Relaxed structures from a DFT study of Al(CH3)3 adsorbed on Al/Ni-terminated NiAl(110) precovered with 22.4 Ni per nm²

They can include metastable forms and reference structures, such as a clean host or a free molecule. Learned potentials proposed many of the starting structures, and made any amorphous part.

A slab (Al33C3H9Ni53), relaxed in rev-vdW-DF2 with the first 32 atoms held:
98
Lattice="9.9787 0 0 -3.3262 9.408 0 0 0 25" pbc="T T F"
Ni 0 0 6
Al 2.495 0 6
Ni 4.989 0 6
Al 7.484 0 6
Al -0.832 2.352 6
Ni 1.663 2.352 6
Al 4.158 2.352 6
Ni 6.652 2.352 6
Ni -1.663 4.704 6
Al 0.832 4.704 6
Ni 3.326 4.704 6
Al 5.821 4.704 6
Al -2.495 7.056 6
Ni 0 7.056 6
Al 2.495 7.056 6
Ni 4.989 7.056 6
Al 0.832 1.176 8.037
Ni 3.326 1.176 8.037
Al 5.821 1.176 8.037
Ni 8.316 1.176 8.037
Ni 0 3.528 8.037
Al 2.495 3.528 8.037
Ni 4.989 3.528 8.037
Al 7.484 3.528 8.037
Al -0.832 5.88 8.037
Ni 1.663 5.88 8.037
Al 4.158 5.88 8.037
Ni 6.653 5.88 8.037
Ni -1.663 8.232 8.037
Al 0.832 8.232 8.037
Ni 3.326 8.232 8.037
Al 5.821 8.232 8.037
Al 4.162 2.402 9.986
Ni 6.649 2.36 9.988
Al 5.769 4.692 10.005
Ni -3.324 9.401 9.969
Al -0.832 9.351 10.041
Al 7.506 0.029 10.071
Al 9.125 2.326 10.067
Ni 1.676 2.391 10.059
Ni -1.651 4.726 10.079
Al 0.841 4.724 10.094
Al 2.482 7.039 10.121
Ni 4.955 7.037 10.076
Al -2.452 7.075 10.054
Ni 1.663 9.379 10.08
Ni 0.007 7.049 10.203
Ni 3.292 4.709 10.262
Ni 3.34 1.241 11.806
Ni 6.578 5.865 11.848
Al 0.854 1.139 11.935
Al 5.849 1.218 11.992
Ni -0.044 3.523 11.958
Ni 4.959 3.521 12.01
Al 7.439 3.519 11.997
Al 5.855 8.224 11.97
Ni 3.364 8.288 12.004
Ni 1.629 5.868 12.148
Ni -1.586 8.186 12.191
Al 0.893 8.393 12.346
Al -0.979 5.798 12.357
Ni 8.34 1.204 12.485
Al 4.14 5.889 12.451
Al 2.458 3.423 12.608
Ni 2.314 0.669 13.891
Ni 4.337 1.638 13.922
Ni 6.477 2.489 13.949
Ni -3.186 9.34 13.858
Ni 0.482 2.256 13.963
Ni 6.53 4.791 13.975
Ni 6.793 7.053 13.958
Ni 6.25 0.239 14.114
Ni 8.508 3.472 14.111
Ni 0.503 4.598 14.08
Ni 0.283 6.891 14.056
Ni 2.576 7.353 14.106
Ni 4.752 8.315 14.059
Ni 4.485 3.847 14.345
Ni 2.623 5.117 14.369
Ni 4.702 6.138 14.75
Ni 8.412 1.201 14.946
Ni -1.489 5.696 14.864
Ni 0.834 8.929 14.866
Ni 2.471 2.785 15.14
Ni -1.467 8.159 15.198
Al 0.875 0.92 16.045
H 7.917 1.061 16.665
H 2.778 3.092 16.91
C 9.001 0.975 16.995
C 2.043 2.263 17.148
C -1.706 8.286 17.137
H -2.473 7.521 17.339
H 8.989 0.023 17.55
H -0.715 7.938 17.471
H 9.108 1.817 17.696
H 2.648 1.578 17.763
H 1.294 2.767 17.777
H -1.938 9.141 17.807

A slab (Al33C3H9Ni53, net moment 6.7 μB), relaxed in rev-vdW-DF2 with the first 32 atoms held:
98
Lattice="9.9787 0 0 -3.3262 9.408 0 0 0 25" pbc="T T F"
Ni 0 0 6
Al 2.495 0 6
Ni 4.989 0 6
Al 7.484 0 6
Al -0.832 2.352 6
Ni 1.663 2.352 6
Al 4.158 2.352 6
Ni 6.652 2.352 6
Ni -1.663 4.704 6
Al 0.832 4.704 6
Ni 3.326 4.704 6
Al 5.821 4.704 6
Al -2.495 7.056 6
Ni 0 7.056 6
Al 2.495 7.056 6
Ni 4.989 7.056 6
Al 0.832 1.176 8.037
Ni 3.326 1.176 8.037
Al 5.821 1.176 8.037
Ni 8.316 1.176 8.037
Ni 0 3.528 8.037
Al 2.495 3.528 8.037
Ni 4.989 3.528 8.037
Al 7.484 3.528 8.037
Al -0.832 5.88 8.037
Ni 1.663 5.88 8.037
Al 4.158 5.88 8.037
Ni 6.653 5.88 8.037
Ni -1.663 8.232 8.037
Al 0.832 8.232 8.037
Ni 3.326 8.232 8.037
Al 5.821 8.232 8.037
Ni 1.664 2.371 10.026
Al 4.182 2.428 10.049
Ni 6.674 2.353 9.983
Al 0.791 4.725 10.04
Ni -3.299 9.387 10.035
Al -0.813 9.394 10.028
Ni 5.007 0.027 10.08
Al 7.53 0.022 10.082
Al 9.139 2.31 10.089
Ni 3.276 4.744 10.064
Al 5.759 4.668 10.064
Ni 8.292 4.682 10.099
Ni 4.954 7.036 10.08
Al 7.48 7.022 10.088
Ni -0.032 7.066 10.136
Al 2.459 7.097 10.076
Ni 3.341 1.246 11.87
Al 0.873 1.185 12.025
Al 5.871 1.246 12.006
Ni -0.021 3.545 11.989
Ni 6.45 5.788 11.993
Ni 1.483 5.952 12.006
Al 5.907 8.173 12.041
Ni -1.561 8.254 12.044
Ni 3.408 8.287 12.022
Al 2.439 3.529 12.076
Al 7.477 3.47 12.054
Al 3.948 5.914 12.159
Ni 4.942 3.588 12.349
Al -1.059 5.786 12.332
Ni 8.357 1.115 12.44
Al 0.98 8.436 12.367
Ni -3.128 9.384 13.916
Ni 2.477 0.376 13.969
Ni 4.472 1.559 13.979
Ni 6.707 2.33 13.999
Ni 1.18 2.55 13.952
Ni 0.67 4.95 14.05
Ni 2.461 6.992 14.039
Ni 7.19 7.032 13.967
Ni -0.175 7.215 13.966
Ni 6.299 0.029 14.097
Ni -1.099 3.331 14.143
Ni 2.948 4.518 14.099
Ni 6.883 4.655 14.091
Ni 4.831 8.129 14.106
Ni 4.925 5.867 14.237
Ni 4.923 3.607 14.947
Ni 8.494 1.103 15.004
Ni 0.977 8.857 15.093
Ni -1.293 5.573 15.153
Ni 2.902 2.308 15.515
Ni -1.53 8.224 15.64
Al 0.802 0.978 16.085
H 7.748 1.566 16.923
C 8.709 1.014 16.989
H 2.556 3.248 17.039
C 1.683 2.541 17.188
H 0.835 3.239 17.274
H 8.512 0.001 17.367
C -1.948 8.668 17.513
H 9.273 1.583 17.749
H -2.518 7.737 17.688
H -0.935 8.584 17.941
H 0.863 0.025 18.123
H 1.888 2.066 18.161

A slab (Al33C3H9Ni53, net moment 6.3 μB), relaxed in rev-vdW-DF2 with the first 32 atoms held:
98
Lattice="9.9787 0 0 -3.3262 9.408 0 0 0 25" pbc="T T F"
Ni 0 0 6
Al 2.495 0 6
Ni 4.989 0 6
Al 7.484 0 6
Al -0.832 2.352 6
Ni 1.663 2.352 6
Al 4.158 2.352 6
Ni 6.652 2.352 6
Ni -1.663 4.704 6
Al 0.832 4.704 6
Ni 3.326 4.704 6
Al 5.821 4.704 6
Al -2.495 7.056 6
Ni 0 7.056 6
Al 2.495 7.056 6
Ni 4.989 7.056 6
Al 0.832 1.176 8.037
Ni 3.326 1.176 8.037
Al 5.821 1.176 8.037
Ni 8.316 1.176 8.037
Ni 0 3.528 8.037
Al 2.495 3.528 8.037
Ni 4.989 3.528 8.037
Al 7.484 3.528 8.037
Al -0.832 5.88 8.037
Ni 1.663 5.88 8.037
Al 4.158 5.88 8.037
Ni 6.653 5.88 8.037
Ni -1.663 8.232 8.037
Al 0.832 8.232 8.037
Ni 3.326 8.232 8.037
Al 5.821 8.232 8.037
Al 4.123 2.339 10.016
Al 0.859 4.736 10.017
Al 5.848 4.722 9.977
Al -0.862 9.395 10.021
Al 7.465 0.013 10.105
Ni 9.954 0.004 10.09
Ni 1.601 2.332 10.056
Ni 6.641 2.343 10.058
Al 9.107 2.318 10.126
Ni -1.629 4.698 10.081
Ni 3.369 4.757 10.054
Ni 4.976 7.048 10.095
Al -2.48 7.067 10.059
Ni 0.018 7.096 10.141
Al 2.492 7.068 10.054
Ni 1.624 9.384 10.098
Ni 3.203 1.121 11.938
Ni 5.028 3.604 11.851
Ni 6.644 5.802 11.943
Ni 0.082 3.624 11.956
Al 2.587 3.551 11.998
Ni 1.702 5.897 11.999
Ni 3.219 8.231 12.013
Ni -1.676 8.325 12.032
Al 5.666 1.251 12.095
Al 7.518 3.498 12.128
Al -0.833 5.927 12.139
Al 5.822 8.184 12.084
Al 0.698 1.207 12.244
Ni 8.128 1.047 12.321
Al 4.169 5.953 12.456
Al 0.758 8.264 12.639
Ni 4.088 2.371 13.834
Ni 1.437 2.805 13.859
Ni 5.603 4.554 13.936
Ni -0.922 2.81 14
Ni 7.997 4.929 14.008
Ni 0.5 5.124 14.024
Ni 5.917 0.057 14.099
Ni 6.585 2.417 14.077
Ni 6.471 6.753 14.112
Ni 2.388 6.932 14.099
Ni -1.123 7.269 14.138
Ni 4.527 8.113 14.092
Ni -3.108 9.04 14.066
Ni 2.457 0.459 14.161
Ni 3.01 4.55 14.185
Ni 8.192 0.829 14.844
Ni 4.412 6.084 15.19
Ni 0.747 8.316 15.189
Ni 0.445 1.463 15.487
Ni 2.604 2.447 15.805
Ni 4.709 3.561 15.85
Al 4.71 1.156 15.859
H 0.71 7.874 17.068
C 1.242 1.907 17.227
C 1.08 8.927 17.167
H 6.4 1.849 17.413
C 5.52 2.519 17.391
H 5.97 3.539 17.439
H 2.241 2.34 17.578
H 0.482 2.599 17.627
H 1.173 0.918 17.712
H 2.062 8.844 17.657
H 3.684 0.005 17.843
H 4.92 2.364 18.299

A slab (Al33C3H9Ni53, net moment 5.5 μB), relaxed in rev-vdW-DF2 with the first 32 atoms held:
98
Lattice="9.9787 0 0 -3.3262 9.408 0 0 0 25" pbc="T T F"
Ni 0 0 6
Al 2.495 0 6
Ni 4.989 0 6
Al 7.484 0 6
Al -0.832 2.352 6
Ni 1.663 2.352 6
Al 4.158 2.352 6
Ni 6.652 2.352 6
Ni -1.663 4.704 6
Al 0.832 4.704 6
Ni 3.326 4.704 6
Al 5.821 4.704 6
Al -2.495 7.056 6
Ni 0 7.056 6
Al 2.495 7.056 6
Ni 4.989 7.056 6
Al 0.832 1.176 8.037
Ni 3.326 1.176 8.037
Al 5.821 1.176 8.037
Ni 8.316 1.176 8.037
Ni 0 3.528 8.037
Al 2.495 3.528 8.037
Ni 4.989 3.528 8.037
Al 7.484 3.528 8.037
Al -0.832 5.88 8.037
Ni 1.663 5.88 8.037
Al 4.158 5.88 8.037
Ni 6.653 5.88 8.037
Ni -1.663 8.232 8.037
Al 0.832 8.232 8.037
Ni 3.326 8.232 8.037
Al 5.821 8.232 8.037
Ni 0.001 0.02 10.01
Al 4.113 2.332 10.014
Al 5.8 4.722 10.026
Al -2.425 7.099 10.044
Ni 1.688 9.405 10.047
Al 7.505 0.048 10.069
Ni 1.641 2.333 10.09
Al 9.1 2.342 10.076
Ni 6.612 2.359 10.056
Ni -1.646 4.724 10.096
Al 0.835 4.681 10.088
Ni 3.304 4.693 10.102
Ni 0.027 6.998 10.105
Al 2.539 7.043 10.075
Ni 5.019 7.094 10.066
Al -0.834 9.347 10.051
Ni 3.313 1.081 11.948
Ni 4.827 3.538 11.915
Ni 6.731 5.936 11.879
Al 0.805 1.141 12.049
Ni -0.085 3.505 12.009
Al 0.967 8.166 12.02
Ni 3.439 8.334 12.024
Al 5.734 1.236 12.126
Al 7.357 3.542 12.064
Ni 1.744 5.787 12.063
Al 5.929 8.236 12.061
Ni 8.283 1.186 12.21
Al 4.257 6.012 12.194
Ni -1.548 8.194 12.224
Al 2.366 3.361 12.366
Al -0.893 5.781 12.439
Ni 5.835 4.744 13.752
Ni 4.167 2.344 13.933
Ni 3.377 4.763 13.972
Ni 0.461 6.953 13.954
Ni 2.75 7.081 14.009
Ni -3.15 9.344 14.004
Ni 6.325 0.18 14.129
Ni 2.198 1.075 14.094
Ni 0.294 2.366 14.12
Ni 6.468 2.529 14.11
Ni 8.463 3.842 14.118
Ni 0.866 4.67 14.086
Ni 6.854 6.906 14.116
Ni 0.804 9.274 14.058
Ni 4.816 8.238 14.163
Ni 8.323 1.274 14.677
Ni -1.251 8.234 14.76
Ni 2.297 3.115 15.176
Ni -1.127 5.88 15.242
Ni 4.755 6.231 15.284
Ni 4.732 3.792 15.712
Al 6.911 4.706 15.888
C 4.559 7.058 17.005
H 3.953 7.974 16.956
C -1.594 5.549 17.196
H -0.662 6.16 17.163
C 5.89 3.673 17.425
H 5.551 7.295 17.419
H 4.934 3.084 17.472
H 6.67 2.927 17.648
H 4.044 6.298 17.615
H -1.33 4.622 17.729
H 7.67 6.138 17.795
H 5.83 4.411 18.239

A slab (Al33C3H9Ni53), relaxed in rev-vdW-DF2 with the first 32 atoms held:
98
Lattice="9.9787 0 0 -3.3262 9.408 0 0 0 25" pbc="T T F"
Ni 0 0 6
Al 2.495 0 6
Ni 4.989 0 6
Al 7.484 0 6
Al -0.832 2.352 6
Ni 1.663 2.352 6
Al 4.158 2.352 6
Ni 6.652 2.352 6
Ni -1.663 4.704 6
Al 0.832 4.704 6
Ni 3.326 4.704 6
Al 5.821 4.704 6
Al -2.495 7.056 6
Ni 0 7.056 6
Al 2.495 7.056 6
Ni 4.989 7.056 6
Al 0.832 1.176 8.037
Ni 3.326 1.176 8.037
Al 5.821 1.176 8.037
Ni 8.316 1.176 8.037
Ni 0 3.528 8.037
Al 2.495 3.528 8.037
Ni 4.989 3.528 8.037
Al 7.484 3.528 8.037
Al -0.832 5.88 8.037
Ni 1.663 5.88 8.037
Al 4.158 5.88 8.037
Ni 6.653 5.88 8.037
Ni -1.663 8.232 8.037
Al 0.832 8.232 8.037
Ni 3.326 8.232 8.037
Al 5.821 8.232 8.037
Ni 0.001 0.007 9.999
Ni 6.651 2.347 9.992
Al 4.163 2.388 10.022
Al 5.781 4.682 10.016
Al -2.453 7.082 9.984
Al -0.83 9.371 10.012
Al 7.497 0.016 10.069
Al 9.137 2.333 10.064
Ni 1.689 2.396 10.083
Ni -1.623 4.74 10.07
Al 0.846 4.726 10.107
Al 2.476 7.03 10.113
Ni 4.947 7.024 10.073
Ni 1.645 9.356 10.081
Ni 3.318 4.707 10.252
Ni 0.007 7.041 10.266
Ni 3.331 1.164 11.845
Ni 6.68 5.912 11.786
Al 0.851 1.166 11.988
Al 5.812 1.175 11.974
Ni -0.013 3.497 11.987
Al 7.481 3.525 11.962
Ni -1.677 8.22 12.007
Ni 3.349 8.247 12.003
Al 5.828 8.23 11.973
Ni 5 3.518 12.055
Ni 1.654 5.875 12.15
Ni 8.318 1.186 12.325
Al 2.509 3.462 12.436
Al 4.242 5.894 12.451
Al 0.82 8.265 12.477
Al -0.932 5.83 12.576
Ni 6.517 2.457 13.907
Ni 6.569 4.783 13.851
Ni 6.762 6.989 13.926
Ni -3.135 9.268 13.881
Ni 2.327 0.677 13.961
Ni 4.377 1.611 13.954
Ni 6.275 0.222 14.08
Ni 0.407 2.087 14.125
Ni 8.553 3.462 14.092
Ni 0.667 4.338 14.114
Ni 4.805 8.319 14.102
Ni 2.733 7.357 14.156
Ni 2.753 5.126 14.287
Ni 0.645 6.536 14.349
Ni -1.183 7.851 14.329
Ni 4.61 3.806 14.499
Ni 2.491 2.865 14.775
Ni 4.785 6.114 14.816
Ni 0.892 8.826 14.81
Ni 8.354 1.162 14.872
Ni -1.476 5.615 15.149
Al 6.908 3.896 16.035
C 8.739 0.806 16.715
H 6.073 9.345 16.834
H 9.217 1.703 17.137
C -1.614 5.127 17.114
H -0.801 5.884 17.062
H 7.756 0.618 17.173
H 5.408 2.206 17.268
C 6.017 3.066 17.581
H -1.164 4.237 17.582
H 7.589 5.544 17.777
H 5.345 3.801 18.054
H 6.743 2.731 18.339

A slab (Al32Ni53, net moment 8.3 μB), relaxed in rev-vdW-DF2 with the first 32 atoms held:
85
Lattice="9.9787 0 0 -3.3262 9.408 0 0 0 25" pbc="T T F"
Ni 0 0 6
Al 2.495 0 6
Ni 4.989 0 6
Al 7.484 0 6
Al -0.832 2.352 6
Ni 1.663 2.352 6
Al 4.158 2.352 6
Ni 6.652 2.352 6
Ni -1.663 4.704 6
Al 0.832 4.704 6
Ni 3.326 4.704 6
Al 5.821 4.704 6
Al -2.495 7.056 6
Ni 0 7.056 6
Al 2.495 7.056 6
Ni 4.989 7.056 6
Al 0.832 1.176 8.037
Ni 3.326 1.176 8.037
Al 5.821 1.176 8.037
Ni 8.316 1.176 8.037
Ni 0 3.528 8.037
Al 2.495 3.528 8.037
Ni 4.989 3.528 8.037
Al 7.484 3.528 8.037
Al -0.832 5.88 8.037
Ni 1.663 5.88 8.037
Al 4.158 5.88 8.037
Ni 6.653 5.88 8.037
Ni -1.663 8.232 8.037
Al 0.832 8.232 8.037
Ni 3.326 8.232 8.037
Al 5.821 8.232 8.037
Al 4.173 2.413 10.034
Ni 6.669 2.361 9.993
Al 5.763 4.68 10.028
Ni -3.306 9.376 10.044
Al -0.813 9.384 10.012
Ni 5.011 0.011 10.068
Al 7.53 0.03 10.067
Al 9.15 2.309 10.078
Ni 1.675 2.381 10.087
Al 0.802 4.704 10.085
Ni 3.262 4.699 10.108
Ni 8.299 4.687 10.073
Al -2.469 7.035 10.08
Ni 0.002 7.044 10.131
Al 2.47 7.08 10.088
Ni 4.986 7.063 10.061
Ni 3.351 1.211 11.852
Ni 6.508 5.799 11.947
Al 0.882 1.103 12.032
Al 5.846 1.254 12.005
Ni -0.014 3.458 12.024
Al 7.472 3.491 12.029
Ni -1.488 8.24 12.043
Ni 3.424 8.336 12.016
Ni 1.527 5.911 12.077
Al 4.021 5.943 12.055
Al 5.927 8.153 12.094
Ni 4.948 3.58 12.155
Ni 8.367 1.137 12.258
Al 2.432 3.458 12.341
Al -0.981 5.751 12.272
Al 0.965 8.403 12.318
Ni 7.416 6.994 13.89
Ni 2.399 0.555 13.989
Ni 4.426 1.637 13.981
Ni 6.607 2.452 13.979
Ni 3.006 5.064 14.015
Ni 0.061 6.975 13.964
Ni 2.485 7.272 14.01
Ni -3.103 9.242 14.024
Ni 6.266 0.181 14.112
Ni 0.587 2.142 14.119
Ni 8.722 3.43 14.142
Ni 0.747 4.642 14.094
Ni 6.881 4.75 14.079
Ni 5.083 6.12 14.104
Ni 4.772 8.299 14.141
Ni 8.417 1.163 14.747
Ni 2.616 2.911 14.739
Ni 4.819 3.821 14.678
Ni 0.908 8.88 14.944
Ni -1.22 5.548 15.196
Ni -1.332 8.155 15.465
